Relaxed surfaces of BaRhBi (C2/m)

Miller indices refer to the conventional cell with roughly a = 13.1 Å, b = 4.7 Å, c = 6.2 Å, beta = 104.4°. A slab's termination, or an adsorbate's site, needn't be the most stable one. Unless it was free, the lattice is the bulk crystal's, which may come from another functional.

A (010) slab (8 Ba, 8 Bi and 8 Rh atoms), relaxed in RPBE with the first 12 atoms held:
24
Lattice="6.2299 0 0 3.057 12.8756 0 0 0 22.9852" pbc="T T F"
Bi 5.908 4.986 6.51
Bi 3.379 7.89 6.51
Ba 1.465 1.694 6.673
Ba 7.822 11.182 6.673
Rh 4.664 2.576 6.792
Rh 4.623 10.3 6.792
Ba 3.05 4.887 8.853
Ba 6.237 7.988 8.853
Rh 6.077 3.784 8.963
Rh 3.21 9.091 8.963
Bi 4.773 1.347 9.141
Bi 4.514 11.529 9.141
Bi 6.105 5.093 11.344
Bi 3.182 7.783 11.344
Rh 4.79 2.661 11.517
Rh 4.497 10.215 11.517
Ba 1.591 1.553 11.624
Ba 7.696 11.323 11.624
Rh 6.218 3.851 13.687
Rh 3.069 9.025 13.687
Ba 3.186 4.727 13.814
Ba 6.101 8.149 13.814
Bi 4.967 1.447 13.964
Bi 4.32 11.428 13.964
